Relaxed surfaces of Ti3CoO7 (P-1)

Miller indices refer to the conventional cell with roughly a = 5.6 Å, b = 7.1 Å, c = 6.9 Å, alpha = 64.1°, beta = 104.3°, gamma = 108.7°. A slab's termination, or an adsorbate's site, needn't be the most stable one. Unless it was free, the lattice is the bulk crystal's, which may come from another functional.

A (010) slab with O2H added as an adsorbate (8 Co, 1 H, 58 O and 24 Ti atoms, net moment 1 μB), relaxed in r2SCAN with the first 28 atoms held:
91
Lattice="7.7124 0 0 2.1076 9.6376 0 0 0 26.1535" pbc="T T F"
O 4.295 1.813 6.06
O 7.284 3.934 6.107
O 1.493 6.632 6.06
O 4.484 8.754 6.108
Ti 5.816 2.826 6.552
Ti 3.014 7.644 6.552
O 2.236 4.032 6.904
O 7.148 8.852 6.904
Ti 3.495 0.493 7.058
O 6.877 1.466 7.074
Ti 8.405 5.312 7.058
O 4.074 6.284 7.073
Co 0.815 2.583 7.286
Co 5.725 7.401 7.286
O 1.978 1.186 7.897
O 5.128 3.841 7.875
O 6.889 6.005 7.896
O 2.327 8.661 7.874
Ti 3.375 4.752 8.127
Ti 8.286 9.572 8.126
O 4.664 0.967 8.735
O 7.952 3.819 8.739
O 1.862 5.787 8.734
O 5.15 8.638 8.738
Ti 6.312 4.771 9.345
Ti 3.512 9.59 9.342
O 2.924 3.512 9.527
O 7.835 8.332 9.527
O 7.451 0.831 9.672
O 4.655 5.652 9.661
Co 4.168 2.204 10.287
Ti 1.387 4.207 10.265
Co 9.083 7.031 10.282
Ti 6.295 9.023 10.27
O 5.932 3.16 10.369
O 3.131 7.983 10.363
O 2.557 0.684 10.62
O 7.474 5.501 10.624
Ti 6.816 1.745 11.183
Ti 4.021 6.578 11.175
O 0.853 2.782 11.299
O 5.767 7.605 11.306
O 5.228 0.669 11.387
O 2.428 5.493 11.372
O 3.575 2.593 12.256
O 5.172 5.302 12.334
O 8.508 7.423 12.258
O 0.259 0.489 12.36
Ti 1.961 1.532 12.47
Ti 6.917 6.325 12.474
O 3.498 7.392 13.028
O 6.252 2.597 13.051
O 2.907 0.114 13.271
O 7.811 4.936 13.307
Co 1.857 5.897 13.346
Co 4.672 1.06 13.378
Ti 4.589 3.886 13.353
Ti 9.506 8.693 13.408
O 1.316 2.449 13.972
O 6.318 7.252 13.991
O 3.056 4.567 14.094
O 8.017 9.392 14.146
Ti 4.672 8.175 14.245
Ti 7.375 3.359 14.346
O 4.129 2.298 14.896
O 5.727 4.334 14.873
O 9.106 7.144 14.869
O 3.026 9.064 14.936
Ti 2.542 3.338 15.499
Ti 7.56 8.051 15.595
O 6.795 2.137 15.786
O 4.168 6.852 15.776
O 5.831 9.045 15.771
O 8.563 4.212 15.873
Co 0.249 0.72 16.323
Co 5.269 5.516 16.357
O 1.921 1.756 16.534
Ti 5.197 2.75 16.552
Ti 2.62 7.688 16.553
O 3.68 4.046 16.684
O 6.941 6.592 16.662
O 8.725 8.882 16.737
Ti 3.007 0.428 17.077
O 6.075 4.255 17.444
Ti 8.142 5.237 17.36
O 1.882 6.348 17.506
O 4.476 1.44 17.615
O 3.677 8.939 17.56
O 8.395 4.178 18.887
H 6.641 4.774 19.293
O 7.51 5.213 19.395

A (010) slab with OH added as an adsorbate (8 Co, 1 H, 57 O and 24 Ti atoms, net moment 0.6 μB), relaxed in r2SCAN with the first 28 atoms held:
90
Lattice="7.7124 0 0 2.1076 9.6376 0 0 0 26.1535" pbc="T T F"
O 4.295 1.813 6.06
O 7.284 3.934 6.107
O 1.493 6.632 6.06
O 4.484 8.754 6.108
Ti 5.816 2.826 6.552
Ti 3.014 7.644 6.552
O 2.236 4.032 6.904
O 7.148 8.852 6.904
Ti 3.495 0.493 7.058
O 6.877 1.466 7.074
Ti 8.405 5.312 7.058
O 4.074 6.284 7.073
Co 0.815 2.583 7.286
Co 5.725 7.401 7.286
O 1.978 1.186 7.897
O 5.128 3.841 7.875
O 6.889 6.005 7.896
O 2.327 8.661 7.874
Ti 3.375 4.752 8.127
Ti 8.286 9.572 8.126
O 4.664 0.967 8.735
O 7.952 3.819 8.739
O 1.862 5.787 8.734
O 5.15 8.638 8.738
Ti 6.312 4.771 9.345
Ti 3.512 9.59 9.342
O 2.924 3.512 9.527
O 7.835 8.332 9.527
O 7.451 0.835 9.653
O 4.648 5.646 9.669
Co 4.168 2.212 10.307
Ti 1.376 4.195 10.269
Co 9.076 7.024 10.271
Ti 6.298 9.027 10.272
O 5.929 3.16 10.365
O 3.127 7.973 10.361
O 2.567 0.686 10.615
O 7.475 5.492 10.612
Ti 6.827 1.747 11.172
Ti 4.027 6.573 11.181
O 0.855 2.783 11.3
O 5.762 7.591 11.289
O 5.235 0.667 11.392
O 2.424 5.486 11.393
O 8.488 7.429 12.192
O 0.263 0.487 12.3
O 3.598 2.594 12.286
O 5.163 5.298 12.366
Ti 2.008 1.507 12.489
Ti 6.896 6.364 12.488
O 6.258 2.583 13.048
O 3.482 7.399 13.033
O 2.95 0.108 13.268
O 7.802 4.922 13.283
Co 1.864 5.842 13.313
Ti 9.556 8.688 13.343
Co 4.698 1.049 13.407
Ti 4.635 3.891 13.425
O 1.354 2.441 13.97
O 6.277 7.272 13.964
O 3.078 4.559 14.15
O 8.056 9.404 14.192
Ti 7.41 3.358 14.314
Ti 4.62 8.157 14.345
O 9 7.086 14.703
O 3.025 9.215 14.766
O 4.158 2.284 14.921
O 5.769 4.27 14.972
Ti 2.603 3.28 15.532
Ti 7.724 8.043 15.539
O 6.872 2.053 15.778
O 8.596 4.209 15.803
O 3.95 6.979 15.794
O 5.863 9.029 15.791
Co 0.235 0.578 16.215
O 1.902 1.689 16.526
O 6.867 6.608 16.541
Ti 5.336 2.802 16.591
Co 5.093 5.536 16.687
O 3.72 3.987 16.773
O 9.024 8.693 16.802
Ti 3.098 0.435 17.086
Ti 7.871 5.225 17.131
Ti 2.912 7.407 17.231
O 4.576 1.45 17.594
O 6.376 4.108 17.604
O 3.836 8.975 17.745
O 1.573 6.118 17.81
O 4.165 6.359 18.314
H 3.72 5.654 18.8

A (010) slab with OH added as an adsorbate (8 Co, 1 H, 57 O and 24 Ti atoms, net moment 1 μB), relaxed in r2SCAN with the first 28 atoms held:
90
Lattice="7.7124 0 0 2.1076 9.6376 0 0 0 26.1535" pbc="T T F"
O 4.295 1.813 6.06
O 7.284 3.934 6.107
O 1.493 6.632 6.06
O 4.484 8.754 6.108
Ti 5.816 2.826 6.552
Ti 3.014 7.644 6.552
O 2.236 4.032 6.904
O 7.148 8.852 6.904
Ti 3.495 0.493 7.058
O 6.877 1.466 7.074
Ti 8.405 5.312 7.058
O 4.074 6.284 7.073
Co 0.815 2.583 7.286
Co 5.725 7.401 7.286
O 1.978 1.186 7.897
O 5.128 3.841 7.875
O 6.889 6.005 7.896
O 2.327 8.661 7.874
Ti 3.375 4.752 8.127
Ti 8.286 9.572 8.126
O 4.664 0.967 8.735
O 7.952 3.819 8.739
O 1.862 5.787 8.734
O 5.15 8.638 8.738
Ti 6.312 4.771 9.345
Ti 3.512 9.59 9.342
O 2.924 3.512 9.527
O 7.835 8.332 9.527
O 7.449 0.834 9.669
O 4.651 5.646 9.663
Co 4.167 2.208 10.298
Ti 1.384 4.204 10.267
Co 9.079 7.027 10.288
Ti 6.296 9.026 10.268
O 5.931 3.162 10.374
O 3.127 7.981 10.354
O 2.556 0.691 10.619
O 7.475 5.503 10.617
Ti 6.818 1.746 11.174
Ti 4.013 6.574 11.172
O 0.849 2.784 11.305
O 5.766 7.596 11.287
O 5.228 0.67 11.387
O 2.423 5.491 11.379
O 3.583 2.605 12.279
O 8.52 7.421 12.273
O 0.255 0.488 12.355
O 5.157 5.312 12.356
Ti 1.996 1.542 12.476
Ti 6.915 6.352 12.469
O 3.479 7.423 13.001
O 6.233 2.587 13.06
O 2.909 0.124 13.268
O 7.785 4.922 13.297
Co 4.676 1.059 13.384
Ti 4.612 3.916 13.404
Co 1.837 5.883 13.364
Ti 9.586 8.691 13.39
O 6.318 7.291 13.938
O 1.322 2.44 13.985
O 3.048 4.561 14.119
O 8.056 9.399 14.169
Ti 7.369 3.355 14.32
Ti 4.668 8.155 14.273
O 4.132 2.292 14.929
O 5.723 4.307 14.948
O 9.087 7.082 14.927
O 3.031 9.051 14.918
Ti 2.559 3.32 15.508
O 4.069 6.816 15.641
Ti 7.663 8.133 15.551
O 6.82 2.112 15.821
O 8.551 4.228 15.805
O 5.837 9.059 15.76
Co 0.268 0.649 16.321
Ti 5.244 2.779 16.541
O 6.762 6.623 16.48
O 1.911 1.781 16.557
Co 5.072 5.588 16.625
O 3.688 4.045 16.729
Ti 2.711 7.485 16.802
O 8.798 8.794 16.815
Ti 3.025 0.443 17.054
Ti 7.824 5.301 17.071
O 6.189 4.313 17.537
O 3.666 8.989 17.537
O 4.5 1.464 17.591
O 1.518 6.235 17.686
O 4.042 6.441 18.02
H 3.546 5.752 18.482

A (010) slab with OH added as an adsorbate (8 Co, 1 H, 57 O and 24 Ti atoms, net moment 1 μB), relaxed in r2SCAN with the first 28 atoms held:
90
Lattice="7.7124 0 0 2.1076 9.6376 0 0 0 26.1535" pbc="T T F"
O 4.295 1.813 6.06
O 7.284 3.934 6.107
O 1.493 6.632 6.06
O 4.484 8.754 6.108
Ti 5.816 2.826 6.552
Ti 3.014 7.644 6.552
O 2.236 4.032 6.904
O 7.148 8.852 6.904
Ti 3.495 0.493 7.058
O 6.877 1.466 7.074
Ti 8.405 5.312 7.058
O 4.074 6.284 7.073
Co 0.815 2.583 7.286
Co 5.725 7.401 7.286
O 1.978 1.186 7.897
O 5.128 3.841 7.875
O 6.889 6.005 7.896
O 2.327 8.661 7.874
Ti 3.375 4.752 8.127
Ti 8.286 9.572 8.126
O 4.664 0.967 8.735
O 7.952 3.819 8.739
O 1.862 5.787 8.734
O 5.15 8.638 8.738
Ti 6.312 4.771 9.345
Ti 3.512 9.59 9.342
O 2.924 3.512 9.527
O 7.835 8.332 9.527
O 7.451 0.837 9.671
O 4.652 5.644 9.663
Co 4.168 2.212 10.299
Ti 1.386 4.199 10.27
Co 9.081 7.025 10.282
Ti 6.298 9.025 10.27
O 5.932 3.165 10.372
O 3.127 7.981 10.352
O 2.556 0.691 10.624
O 7.472 5.501 10.623
Ti 6.826 1.754 11.177
Ti 4.017 6.575 11.17
O 0.845 2.788 11.308
O 5.762 7.597 11.287
O 5.227 0.679 11.384
O 2.424 5.485 11.378
O 0.258 0.491 12.349
O 3.581 2.612 12.287
O 8.514 7.412 12.256
O 5.155 5.31 12.367
Ti 2.004 1.509 12.48
Ti 6.915 6.323 12.463
O 3.475 7.409 12.989
O 6.231 2.619 13.072
O 2.897 0.115 13.284
O 7.775 4.925 13.314
Co 1.839 5.862 13.346
Co 4.665 1.069 13.365
Ti 4.603 3.912 13.426
Ti 9.561 8.682 13.368
O 6.318 7.285 13.945
O 1.312 2.43 13.992
O 3.045 4.552 14.143
O 8.038 9.403 14.116
Ti 7.395 3.327 14.345
Ti 4.646 8.1 14.283
O 4.148 2.291 14.916
O 9.101 7.113 14.871
O 3.016 9.033 14.916
O 5.702 4.351 15.014
Ti 2.583 3.284 15.53
Ti 7.594 8.137 15.502
O 4.07 6.781 15.641
O 6.811 2.082 15.771
O 8.57 4.214 15.813
O 5.816 9.026 15.761
Co 0.267 0.651 16.323
O 6.918 6.604 16.492
O 1.922 1.73 16.566
Ti 5.259 2.736 16.586
Co 5.145 5.487 16.553
Ti 2.598 7.54 16.586
O 8.74 8.824 16.738
O 3.679 3.944 16.79
Ti 3.001 0.376 17.087
Ti 7.886 5.266 17.111
O 6.347 4.162 17.506
O 3.638 8.902 17.514
O 4.504 1.39 17.59
O 1.731 6.231 17.574
O 4.672 6.186 18.109
H 3.827 5.769 18.347

A (010) slab with O added as an adsorbate (8 Co, 57 O and 24 Ti atoms), relaxed in r2SCAN with the first 28 atoms held:
89
Lattice="7.7124 0 0 2.1076 9.6376 0 0 0 26.1535" pbc="T T F"
O 4.295 1.813 6.06
O 7.284 3.934 6.107
O 1.493 6.632 6.06
O 4.484 8.754 6.108
Ti 5.816 2.826 6.552
Ti 3.014 7.644 6.552
O 2.236 4.032 6.904
O 7.148 8.852 6.904
Ti 3.495 0.493 7.058
O 6.877 1.466 7.074
Ti 8.405 5.312 7.058
O 4.074 6.284 7.073
Co 0.815 2.583 7.286
Co 5.725 7.401 7.286
O 1.978 1.186 7.897
O 5.128 3.841 7.875
O 6.889 6.005 7.896
O 2.327 8.661 7.874
Ti 3.375 4.752 8.127
Ti 8.286 9.572 8.126
O 4.664 0.967 8.735
O 7.952 3.819 8.739
O 1.862 5.787 8.734
O 5.15 8.638 8.738
Ti 6.312 4.771 9.345
Ti 3.512 9.59 9.342
O 2.924 3.512 9.527
O 7.835 8.332 9.527
O 7.451 0.837 9.67
O 4.652 5.644 9.664
Co 4.169 2.213 10.301
Ti 1.386 4.199 10.27
Co 9.08 7.024 10.282
Ti 6.298 9.025 10.269
O 5.932 3.166 10.373
O 3.126 7.98 10.351
O 2.556 0.69 10.625
O 7.471 5.5 10.625
Ti 6.827 1.754 11.177
Ti 4.016 6.575 11.17
O 0.846 2.79 11.309
O 5.761 7.596 11.284
O 5.228 0.679 11.384
O 2.423 5.485 11.378
O 0.254 0.494 12.35
O 3.583 2.611 12.289
O 8.513 7.411 12.255
O 5.154 5.31 12.369
Ti 2.009 1.514 12.481
Ti 6.914 6.326 12.463
O 3.471 7.411 12.99
O 6.233 2.618 13.073
O 2.893 0.117 13.289
O 7.771 4.927 13.323
Co 1.837 5.86 13.344
Co 4.662 1.068 13.361
Ti 4.614 3.917 13.436
Ti 9.56 8.686 13.366
O 6.31 7.292 13.936
O 1.315 2.432 13.993
O 3.043 4.549 14.142
O 8.03 9.397 14.116
Ti 7.394 3.326 14.346
Ti 4.637 8.101 14.288
O 4.146 2.282 14.917
O 9.098 7.111 14.869
O 3.007 9.043 14.91
O 5.696 4.337 15.023
Ti 2.593 3.281 15.525
Ti 7.587 8.129 15.49
O 4.057 6.796 15.643
O 6.819 2.074 15.776
O 8.577 4.199 15.818
O 5.812 9.015 15.772
Co 0.273 0.643 16.333
O 6.898 6.56 16.443
O 1.926 1.731 16.566
Ti 5.274 2.737 16.585
Co 5.11 5.513 16.647
Ti 2.576 7.535 16.593
O 8.728 8.82 16.732
O 3.709 3.967 16.766
Ti 3.003 0.38 17.09
Ti 7.89 5.251 17.107
O 6.347 4.157 17.534
O 3.633 8.901 17.513
O 4.505 1.394 17.586
O 1.69 6.245 17.568
O 4.681 6.211 18.02

A (010) slab with O2H added as an adsorbate (8 Co, 1 H, 58 O and 24 Ti atoms, net moment 1 μB), relaxed in r2SCAN with the first 28 atoms held:
91
Lattice="7.7124 0 0 2.1076 9.6376 0 0 0 26.1535" pbc="T T F"
O 4.295 1.813 6.06
O 7.284 3.934 6.107
O 1.493 6.632 6.06
O 4.484 8.754 6.108
Ti 5.816 2.826 6.552
Ti 3.014 7.644 6.552
O 2.236 4.032 6.904
O 7.148 8.852 6.904
Ti 3.495 0.493 7.058
O 6.877 1.466 7.074
Ti 8.405 5.312 7.058
O 4.074 6.284 7.073
Co 0.815 2.583 7.286
Co 5.725 7.401 7.286
O 1.978 1.186 7.897
O 5.128 3.841 7.875
O 6.889 6.005 7.896
O 2.327 8.661 7.874
Ti 3.375 4.752 8.127
Ti 8.286 9.572 8.126
O 4.664 0.967 8.735
O 7.952 3.819 8.739
O 1.862 5.787 8.734
O 5.15 8.638 8.738
Ti 6.312 4.771 9.345
Ti 3.512 9.59 9.342
O 2.924 3.512 9.527
O 7.835 8.332 9.527
O 7.45 0.835 9.671
O 4.653 5.645 9.664
Co 4.167 2.211 10.302
Ti 1.385 4.199 10.27
Co 9.082 7.025 10.28
Ti 6.299 9.028 10.269
O 5.931 3.163 10.369
O 3.129 7.98 10.352
O 2.555 0.692 10.622
O 7.474 5.503 10.62
Ti 6.822 1.752 11.177
Ti 4.015 6.574 11.172
O 0.844 2.786 11.307
O 5.765 7.597 11.287
O 5.227 0.675 11.387
O 2.424 5.487 11.379
O 3.576 2.608 12.285
O 8.522 7.423 12.259
O 0.258 0.485 12.351
O 5.155 5.313 12.367
Ti 2.003 1.512 12.48
Ti 6.914 6.34 12.458
O 3.484 7.413 12.994
O 6.222 2.617 13.06
O 2.903 0.114 13.276
O 7.777 4.931 13.302
Co 4.672 1.062 13.381
Ti 4.595 3.916 13.422
Co 1.839 5.867 13.35
Ti 9.582 8.674 13.371
O 6.341 7.288 13.946
O 1.296 2.423 13.989
O 3.031 4.545 14.14
O 8.064 9.405 14.144
Ti 7.377 3.351 14.325
Ti 4.67 8.105 14.289
O 4.125 2.28 14.923
O 9.111 7.11 14.879
O 3.048 9.035 14.933
O 5.691 4.346 14.989
Ti 2.559 3.274 15.519
Ti 7.643 8.131 15.526
O 4.079 6.796 15.637
O 5.854 9.032 15.742
O 6.775 2.122 15.754
O 8.552 4.217 15.809
Co 0.215 0.699 16.192
O 6.899 6.619 16.501
O 1.875 1.708 16.562
Ti 5.236 2.768 16.593
Co 5.127 5.49 16.565
Ti 2.646 7.52 16.655
O 3.658 3.946 16.768
O 8.835 8.83 16.757
Ti 3.02 0.399 17.052
Ti 7.875 5.271 17.111
O 6.329 4.184 17.527
O 4.502 1.4 17.591
O 1.69 6.245 17.572
O 3.825 8.8 17.629
O 4.421 6.116 18.103
H 4.79 7.803 18.67
O 5.221 6.932 18.884

A (010) slab (8 Co, 56 O and 24 Ti atoms), relaxed in r2SCAN with the first 28 atoms held:
88
Lattice="7.7124 0 0 2.1076 9.6376 0 0 0 26.1535" pbc="T T F"
O 4.295 1.813 6.06
O 7.284 3.934 6.107
O 1.493 6.632 6.06
O 4.484 8.754 6.108
Ti 5.816 2.826 6.552
Ti 3.014 7.644 6.552
O 2.236 4.032 6.904
O 7.148 8.852 6.904
Ti 3.495 0.493 7.058
O 6.877 1.466 7.074
Ti 8.405 5.312 7.058
O 4.074 6.284 7.073
Co 0.815 2.583 7.286
Co 5.725 7.401 7.286
O 1.978 1.186 7.897
O 5.128 3.841 7.875
O 6.889 6.005 7.896
O 2.327 8.661 7.874
Ti 3.375 4.752 8.127
Ti 8.286 9.572 8.126
O 4.664 0.967 8.735
O 7.952 3.819 8.739
O 1.862 5.787 8.734
O 5.15 8.638 8.738
Ti 6.312 4.771 9.345
Ti 3.512 9.59 9.342
O 2.924 3.512 9.527
O 7.835 8.332 9.527
O 7.453 0.832 9.665
O 4.65 5.651 9.664
Co 4.167 2.206 10.288
Ti 1.385 4.203 10.271
Co 9.077 7.024 10.286
Ti 6.296 9.023 10.27
O 5.928 3.164 10.365
O 3.126 7.982 10.364
O 2.559 0.686 10.621
O 7.469 5.505 10.621
Ti 6.82 1.753 11.171
Ti 4.016 6.573 11.171
O 0.85 2.784 11.303
O 5.761 7.602 11.302
O 5.227 0.671 11.38
O 2.424 5.49 11.38
O 0.255 0.489 12.349
O 3.592 2.6 12.272
O 5.166 5.308 12.347
O 8.502 7.42 12.271
Ti 2.001 1.516 12.48
Ti 6.91 6.337 12.479
O 6.258 2.585 13.03
O 3.456 7.404 13.029
O 2.89 0.109 13.287
O 7.799 4.928 13.287
Co 4.651 1.067 13.365
Ti 4.632 3.888 13.38
Co 1.848 5.884 13.364
Ti 9.541 8.705 13.381
O 1.366 2.44 13.987
O 6.277 7.259 13.986
O 3.092 4.578 14.125
O 8.002 9.397 14.125
Ti 7.415 3.319 14.306
Ti 4.611 8.135 14.309
O 4.153 2.303 14.919
O 5.776 4.273 14.911
O 9.063 7.124 14.916
O 2.974 9.09 14.913
Ti 2.64 3.337 15.523
Ti 7.55 8.156 15.523
O 6.838 2.087 15.754
O 8.599 4.248 15.778
O 4.037 6.904 15.754
O 5.797 9.067 15.778
Co 0.29 0.691 16.363
Co 5.202 5.507 16.364
O 1.941 1.806 16.579
Ti 5.321 2.777 16.595
O 6.852 6.625 16.577
Ti 2.52 7.598 16.595
O 3.78 4.057 16.747
O 8.69 8.876 16.747
Ti 3 0.445 17.099
Ti 7.911 5.264 17.099
O 6.443 4.156 17.545
O 3.641 8.973 17.545
O 4.522 1.457 17.593
O 1.72 6.278 17.591
